Relaxed structures: P42/mnm TiO2(101) on C2/m ZnV2O6(001)

2 cells of TiO2(101) on 3 of ZnV2O6(001), with [11-1] along [1-30]; the film is strained by +0.4% and −3.9% in the plane and +1.3% along its normal. The learned potential PET-MAD placed the film on the substrate, for up to three pairs of terminations. DFT then relaxed up to 6 Å on each side of the interface, with the rest of the substrate held and the rest of the film rigid, and the same atoms of each slab alone.

The interface (136 O, 32 Ti, 24 V and 12 Zn atoms), relaxed in r2SCAN+rVV10:
204
Lattice="-5.2432 -4.6048 0 5.2432 -4.6048 0 0 0 57.6" pbc="T T F"
O -1.747 -5.767 6.731
O 1.748 -5.767 6.731
O 0.001 -1.162 6.731
V -3.491 -5.542 7.366
V 0.004 -5.542 7.366
V 3.5 -5.542 7.366
O -3.492 -3.983 7.857
O 0.004 -3.983 7.857
O 3.499 -3.983 7.857
O 0.005 -6.465 8.756
O -1.743 -1.86 8.756
O 1.752 -1.86 8.756
Zn -1.748 -7.542 9.5
Zn 1.747 -7.542 9.5
Zn -0.001 -2.937 9.5
O 0.002 -8.747 10.176
O -1.746 -4.143 10.176
O 1.75 -4.143 10.176
O -1.746 -6.601 11.209
O 1.749 -6.601 11.209
O 0.002 -1.996 11.209
V -1.745 -4.961 11.614
V 1.75 -4.961 11.614
V 0.002 -0.356 11.614
O -3.496 -4.724 12.142
O 0 -4.724 12.142
O 3.496 -4.724 12.142
O 0 -7.915 12.903
O -1.748 -3.311 12.903
O 1.748 -3.311 12.903
V -1.748 -7.66 13.417
V 1.748 -7.66 13.417
V 0 -3.055 13.417
O -1.748 -6.014 13.809
O 1.748 -6.014 13.809
O 0 -1.409 13.809
O -3.496 -3.878 14.872
O 0 -3.878 14.872
O 3.496 -3.878 14.872
Zn -1.748 -5.056 15.52
Zn 1.748 -5.056 15.52
Zn 0 -0.451 15.52
O 0 -6.233 16.167
O -1.748 -1.628 16.167
O 1.748 -1.628 16.167
O 0 -8.702 17.23
O -1.748 -4.098 17.23
O 1.748 -4.098 17.23
V 0 -7.056 17.622
V -1.748 -2.451 17.622
V 1.748 -2.451 17.622
O -1.748 -6.801 18.136
O 1.748 -6.801 18.136
O 0 -2.196 18.136
O -3.496 -5.387 18.897
O 0 -5.387 18.897
O 3.496 -5.387 18.897
V -1.748 -5.132 19.411
V 1.748 -5.132 19.411
V 0 -0.527 19.411
O 0 -8.091 19.803
O -1.748 -3.486 19.803
O 1.748 -3.486 19.803
O -1.748 -5.955 20.866
O 1.748 -5.955 20.866
O 0 -1.35 20.866
Zn 0 -7.133 21.514
Zn -1.748 -2.528 21.514
Zn 1.748 -2.528 21.514
O -3.495 -3.705 22.161
O 0 -3.705 22.161
O 3.496 -3.705 22.161
O 0 -6.174 23.224
O -1.748 -1.57 23.224
O 1.748 -1.57 23.224
V -3.496 -4.528 23.616
V 0 -4.528 23.616
V 3.496 -4.528 23.616
O 0 -8.878 24.131
O -1.748 -4.273 24.131
O 1.748 -4.273 24.131
O 0.006 -2.796 24.805
O 1.776 -7.524 24.94
O -1.771 -7.537 24.985
V -1.709 -2.634 25.422
V 1.72 -2.607 25.419
V 0.018 -7.288 25.468
O 0.012 -5.632 25.763
O -3.485 -5.59 25.89
O 3.468 -5.606 25.903
O -1.513 -3.465 26.826
O 0.065 -8.047 26.921
O 1.504 -3.422 26.859
Zn -0.157 -4.739 27.509
Zn 2.928 -4.736 27.489
Zn -3.62 -4.763 27.627
O -1.615 -5.806 28.371
O 1.366 -5.561 28.439
O -3.002 -3.493 28.902
O 3.337 -3.795 29.057
O 0.423 -0.822 29.065
V 1.607 -6.784 29.65
V -1.595 -6.901 29.651
O 0.007 -7.042 30.457
V 0.572 -1.057 30.697
O -2.827 -6.435 30.774
O 2.692 -6.424 30.838
O -0.02 -2.592 30.894
O 4.496 -4.803 31.693
O -3.632 -4.383 31.75
O -0.865 -4.86 31.933
O 1.841 -4.217 32.028
Ti -2.296 -5.623 32.633
Ti 2.938 -5.552 32.559
Ti 0.27 -3.546 32.586
Ti 0.313 -7.963 32.688
O -1.364 -7.194 33.259
O 1.317 -6.541 33.276
O 1.237 -1.926 33.345
O -1.341 -2.506 33.365
O 0.226 -8.814 34.311
O -2.424 -4.83 34.327
O 2.867 -4.853 34.392
O 0.21 -4.258 34.4
Ti -1.371 -3.328 35.04
Ti 1.249 -1.152 35.043
Ti -1.367 -7.979 35.108
Ti 1.283 -5.673 35.105
O 2.326 -7.142 35.836
O -0.278 -6.557 35.823
O 2.34 -2.525 35.834
O -0.292 -1.932 35.844
O -4.005 -4.824 36.838
O 1.275 -4.841 36.84
O 3.879 -4.232 36.831
O -1.363 -4.258 36.854
Ti -0.301 -5.691 37.594
Ti -2.921 -3.388 37.593
Ti 2.322 -3.388 37.593
Ti -0.301 -1.086 37.594
O 0.793 -7.116 38.361
O -1.835 -6.566 38.362
O 0.793 -2.511 38.361
O -1.835 -1.961 38.362
O -0.309 -4.818 39.344
O 4.934 -4.818 39.344
O -2.936 -4.271 39.341
O 2.308 -4.271 39.341
Ti 0.783 -7.993 40.111
Ti -1.84 -5.691 40.112
Ti 3.403 -5.691 40.112
Ti 0.783 -3.388 40.111
O -0.747 -7.116 40.879
O 1.869 -6.566 40.88
O -0.747 -2.511 40.879
O 1.869 -1.961 40.88
O -1.848 -4.818 41.862
O 3.395 -4.818 41.862
O -4.475 -4.271 41.859
O 0.768 -4.271 41.859
Ti -0.756 -7.993 42.629
Ti -3.379 -5.691 42.63
Ti 1.864 -5.691 42.63
Ti -0.756 -3.388 42.629
O -2.286 -7.116 43.397
O 0.33 -6.566 43.398
O -2.286 -2.511 43.397
O 0.33 -1.961 43.398
O -3.388 -4.818 44.38
O 1.856 -4.818 44.38
O -0.771 -4.271 44.377
O 4.472 -4.271 44.377
Ti 0.324 -5.691 45.148
Ti -2.296 -3.388 45.147
Ti 2.947 -3.388 45.147
Ti 0.324 -1.086 45.148
O 1.404 -7.14 45.911
O -1.217 -6.549 45.914
O 1.404 -2.535 45.911
O -1.217 -1.944 45.914
O -4.912 -4.83 46.907
O 0.331 -4.83 46.907
O -2.293 -4.256 46.905
O 2.95 -4.256 46.905
Ti -1.198 -5.595 47.696
Ti 4.045 -5.595 47.696
Ti -3.821 -3.481 47.697
Ti 1.422 -3.481 47.697
O -0.162 -7.12 48.364
O -2.783 -6.567 48.362
O 2.461 -6.567 48.362
O -0.162 -2.515 48.364
O -1.258 -4.834 49.442
O 3.986 -4.834 49.442
O -3.878 -4.248 49.441
O 1.365 -4.248 49.441
Ti -0.253 -7.783 50.065
Ti -2.874 -5.904 50.063
Ti 2.369 -5.904 50.063
Ti -0.253 -3.178 50.065
O -1.721 -7.102 50.881
O 0.899 -6.582 50.88
O -1.721 -2.498 50.881
O 0.899 -1.977 50.88

The strained slab of P42/mnm TiO2(101) alone (64 O and 32 Ti atoms), relaxed in r2SCAN+rVV10:
96
Lattice="-5.2432 -4.6048 0 5.2432 -4.6048 0 0 0 33.6" pbc="T T F"
O -0.848 -4.802 7.297
O 4.395 -4.802 7.298
O -3.469 -4.293 7.297
O 1.774 -4.293 7.297
Ti 0.306 -8.2 8.095
Ti -2.316 -5.5 8.096
Ti 2.927 -5.5 8.096
Ti 0.305 -3.595 8.095
O -1.331 -7.148 8.735
O 1.291 -6.551 8.734
O -1.33 -2.543 8.734
O 1.291 -1.946 8.735
O 0.22 -8.863 9.808
O -2.401 -4.837 9.808
O 2.842 -4.837 9.808
O 0.22 -4.258 9.808
Ti -1.376 -7.917 10.478
Ti 1.244 -5.781 10.479
Ti -1.377 -3.312 10.478
Ti 1.244 -1.177 10.479
O 2.335 -7.143 11.265
O -0.286 -6.557 11.266
O 2.335 -2.538 11.265
O -0.287 -1.952 11.266
O -3.976 -4.846 12.258
O 1.268 -4.846 12.257
O -1.352 -4.248 12.258
O 3.891 -4.248 12.259
Ti -0.28 -5.698 13.025
Ti -2.9 -3.395 13.024
Ti 2.343 -3.395 13.024
Ti -0.28 -1.093 13.025
O 0.813 -7.123 13.791
O -1.814 -6.573 13.793
O 0.813 -2.518 13.791
O -1.814 -1.968 13.793
O -0.288 -4.825 14.774
O 4.955 -4.825 14.774
O -2.915 -4.278 14.772
O 2.328 -4.278 14.772
Ti 0.803 -8 15.542
Ti -1.82 -5.698 15.543
Ti 3.424 -5.698 15.543
Ti 0.803 -3.395 15.542
O -0.726 -7.123 16.309
O 1.89 -6.573 16.31
O -0.726 -2.518 16.309
O 1.89 -1.968 16.31
O -1.828 -4.825 17.292
O 3.415 -4.825 17.292
O -4.454 -4.278 17.289
O 0.789 -4.278 17.289
Ti -0.736 -8 18.059
Ti -3.359 -5.698 18.06
Ti 1.884 -5.698 18.06
Ti -0.736 -3.395 18.059
O -2.265 -7.123 18.827
O 0.35 -6.573 18.828
O -2.265 -2.518 18.827
O 0.35 -1.968 18.828
O -3.367 -4.825 19.81
O 1.876 -4.825 19.81
O -0.751 -4.278 19.807
O 4.493 -4.278 19.807
Ti 0.345 -5.698 20.578
Ti -2.275 -3.395 20.577
Ti 2.968 -3.395 20.577
Ti 0.345 -1.093 20.578
O 1.425 -7.147 21.341
O -1.197 -6.556 21.344
O 1.425 -2.542 21.341
O -1.197 -1.951 21.344
O -4.891 -4.837 22.337
O 0.352 -4.837 22.337
O -2.272 -4.263 22.335
O 2.971 -4.263 22.335
Ti -1.178 -5.602 23.127
Ti 4.065 -5.602 23.127
Ti -3.801 -3.488 23.128
Ti 1.442 -3.488 23.128
O -0.141 -7.127 23.794
O -2.762 -6.574 23.792
O 2.481 -6.574 23.792
O -0.141 -2.522 23.794
O -1.237 -4.841 24.872
O 4.006 -4.841 24.872
O -3.858 -4.255 24.871
O 1.385 -4.255 24.871
Ti -0.233 -7.79 25.495
Ti -2.854 -5.911 25.494
Ti 2.389 -5.911 25.494
Ti -0.233 -3.185 25.495
O -1.7 -7.109 26.311
O 0.92 -6.589 26.311
O -1.7 -2.505 26.311
O 0.92 -1.984 26.311
